Relaxed structures: TaWS3Se

One point defect at a time was put into a sheet of TaWS3Se: S vacancy (site 1 of 3); S vacancy (site 2 of 3); W vacancy. The perfect cell has 36 atoms. Its lattice was held, and the atoms relaxed.

A neutral S vacancy (site 1 of 3) in a sheet of TaWS3Se, 36-atom cell, relaxed in r2SCAN:
35
Lattice="9.902 5.7288 0 -9.902 5.7288 0 0 0 16.302" pbc="T T F"
S -4.936 4.787 6.519
S -1.611 4.84 6.542
S 1.611 4.84 6.542
S 4.936 4.787 6.519
S -1.613 10.433 6.537
S 1.613 10.433 6.537
S -3.29 1.96 6.582
S 0 1.959 6.603
S 3.29 1.96 6.582
S -3.246 7.705 6.619
S 3.246 7.705 6.619
W -4.936 2.931 8.075
W -1.648 2.942 8.079
W 1.648 2.942 8.079
W 4.936 2.931 8.075
Ta -6.605 5.714 8.052
Ta -3.278 5.723 8.081
Ta 3.278 5.723 8.081
Ta 6.605 5.714 8.052
Ta 0 5.778 8.14
W -1.619 8.627 8.128
W 1.619 8.627 8.128
Ta 0 11.408 8.082
S -4.954 4.788 9.606
S -1.633 4.789 9.644
S 1.633 4.789 9.644
S 4.954 4.788 9.606
S -1.659 10.491 9.635
S 1.659 10.491 9.635
Se -3.294 1.95 9.755
Se 3.294 1.95 9.755
Se 0 1.967 9.75
Se -3.306 7.707 9.78
Se 0 7.688 9.826
Se 3.306 7.707 9.78

A neutral S vacancy (site 1 of 3) in a sheet of TaWS3Se, 36-atom cell, relaxed in PBEsol:
35
Lattice="9.7888 5.6563 0 -9.7888 5.6563 0 0 0 16.302" pbc="T T F"
S -4.884 4.721 6.516
S 4.884 4.721 6.516
S -1.596 4.773 6.537
S 1.596 4.773 6.537
S -1.592 10.299 6.536
S 1.592 10.299 6.536
S -3.254 1.938 6.562
S 0 1.938 6.587
S 3.254 1.938 6.562
S -3.204 7.61 6.609
S 3.204 7.61 6.609
W -4.875 2.881 8.074
W -1.636 2.893 8.075
W 1.636 2.893 8.075
W 4.875 2.881 8.074
Ta -6.532 5.656 8.051
Ta -3.251 5.656 8.082
Ta 0 5.709 8.127
Ta 3.251 5.656 8.082
Ta 6.532 5.656 8.051
W -1.599 8.518 8.134
W 1.599 8.518 8.134
Ta 0 11.283 8.083
S -4.906 4.721 9.612
S -1.614 4.727 9.64
S 1.614 4.727 9.64
S 4.906 4.721 9.612
S -1.639 10.363 9.641
S 1.639 10.363 9.641
Se -3.257 1.926 9.773
Se 0 1.949 9.762
Se 3.257 1.926 9.773
Se -3.268 7.606 9.791
Se 0 7.593 9.843
Se 3.268 7.606 9.791

A neutral S vacancy (site 2 of 3) in a sheet of TaWS3Se, 36-atom cell, relaxed in r2SCAN:
35
Lattice="9.902 5.7288 0 -9.902 5.7288 0 0 0 16.302" pbc="T T F"
S -1.659 4.784 6.468
S 1.65 4.771 6.534
S 4.96 4.784 6.468
S 0.007 1.893 6.619
S -3.293 1.968 6.596
S -5.044 4.783 6.561
S -6.608 7.622 6.619
S -3.309 7.697 6.596
S 0.073 7.768 6.618
S 3.228 7.768 6.618
S -1.557 10.511 6.561
Ta -0.053 5.714 8.048
Ta 3.354 5.714 8.048
W -4.971 2.914 8.095
W 1.65 2.877 8.085
W -1.644 2.966 8.071
W 4.945 2.966 8.071
Ta -6.722 5.651 8.129
Ta -3.275 5.697 8.053
Ta 6.576 5.697 8.053
W -1.631 8.643 8.095
W 1.65 8.786 8.133
Ta 0.12 11.38 8.129
S -4.965 4.797 9.615
S -1.652 4.796 9.639
S 1.65 4.793 9.575
S 4.952 4.796 9.639
S 8.266 4.797 9.615
Se -3.277 1.955 9.746
Se -3.325 7.684 9.746
Se -0.019 1.951 9.768
Se 3.32 1.951 9.768
S -8.252 4.788 9.812
Se 0.026 7.688 9.775
Se 3.275 7.688 9.775

A neutral S vacancy (site 2 of 3) in a sheet of TaWS3Se, 36-atom cell, relaxed in PBEsol:
35
Lattice="9.7888 5.6563 0 -9.7888 5.6563 0 0 0 16.302" pbc="T T F"
S -1.643 4.721 6.469
S 1.631 4.709 6.527
S 4.906 4.721 6.469
S -3.26 1.945 6.587
S 0.01 1.869 6.612
S -4.986 4.722 6.554
S -6.536 7.525 6.612
S -3.266 7.602 6.587
S 0.069 7.67 6.61
S 3.194 7.67 6.61
S -1.539 10.378 6.554
Ta -0.045 5.643 8.047
Ta 3.308 5.643 8.047
W -4.912 2.881 8.094
W -1.625 2.919 8.07
W 1.631 2.85 8.085
W 4.888 2.919 8.07
Ta -6.63 5.589 8.128
Ta -3.249 5.633 8.053
Ta 6.512 5.633 8.053
W -1.614 8.537 8.094
W 1.631 8.648 8.133
Ta 0.105 11.246 8.128
S -4.912 4.738 9.624
S -1.634 4.734 9.639
S 1.631 4.735 9.585
S 4.897 4.734 9.639
S 8.175 4.738 9.624
Se -3.242 1.929 9.755
Se -0.017 1.924 9.776
Se 3.28 1.924 9.776
S -8.157 4.721 9.802
Se -3.284 7.585 9.755
Se 0.023 7.59 9.786
Se 3.24 7.59 9.786

A neutral W vacancy in a sheet of TaWS3Se, 36-atom cell, relaxed in r2SCAN:
35
Lattice="9.902 5.7288 0 -9.902 5.7288 0 0 0 16.302" pbc="T T F"
S -8.252 5.072 6.249
S -4.977 4.729 6.525
S -1.659 4.809 6.525
S 4.96 4.809 6.525
S -1.624 10.458 6.525
S -3.229 1.927 6.611
S -0.044 2.044 6.589
S 3.345 2.044 6.589
S 1.65 4.853 6.588
S -3.372 7.656 6.611
S -0.011 7.744 6.738
S 3.311 7.744 6.738
Ta -9.765 5.735 7.975
Ta -6.739 5.735 7.975
W -4.895 2.848 8.077
W 1.65 2.905 8.079
W -1.656 2.974 8.12
W 4.956 2.974 8.12
Ta -3.297 5.668 8.092
Ta -0.051 5.718 8.141
Ta 3.352 5.718 8.141
Ta 6.598 5.668 8.092
W -1.707 8.577 8.077
S -5.036 4.737 9.557
S -8.252 4.82 9.577
S 1.65 4.767 9.649
S -1.565 10.466 9.557
Se -0.014 1.941 9.743
Se 3.314 1.941 9.743
S -1.693 4.778 9.697
S 4.993 4.778 9.697
Se -3.275 1.922 9.805
Se -0.027 7.611 9.82
Se 3.327 7.611 9.82
Se -3.326 7.651 9.805

A neutral W vacancy in a sheet of TaWS3Se, 36-atom cell, relaxed in PBEsol:
35
Lattice="9.7888 5.6563 0 -9.7888 5.6563 0 0 0 16.302" pbc="T T F"
S -8.157 4.999 6.237
S -4.915 4.674 6.52
S -1.648 4.74 6.522
S 4.911 4.74 6.522
S -1.611 10.33 6.52
S -3.22 1.91 6.602
S -0.049 1.997 6.581
S 3.312 1.997 6.581
S 1.631 4.771 6.564
S -3.306 7.567 6.602
S 0.06 7.678 6.766
S 3.202 7.678 6.766
Ta -9.662 5.644 7.985
Ta -6.652 5.644 7.985
W -4.858 2.839 8.085
W -1.642 2.921 8.117
W 1.631 2.854 8.069
W 4.905 2.921 8.117
Ta -3.269 5.615 8.098
Ta -0.039 5.636 8.122
Ta 3.302 5.636 8.122
Ta 6.532 5.615 8.098
W -1.668 8.495 8.085
S -8.157 4.722 9.596
S -4.973 4.685 9.581
S 1.631 4.694 9.643
S -1.553 10.342 9.581
Se -0.011 1.901 9.75
Se 3.274 1.901 9.75
S -1.664 4.719 9.695
S 4.926 4.719 9.695
Se -3.259 1.903 9.819
Se 0.043 7.542 9.788
Se 3.22 7.542 9.788
Se -3.266 7.56 9.819
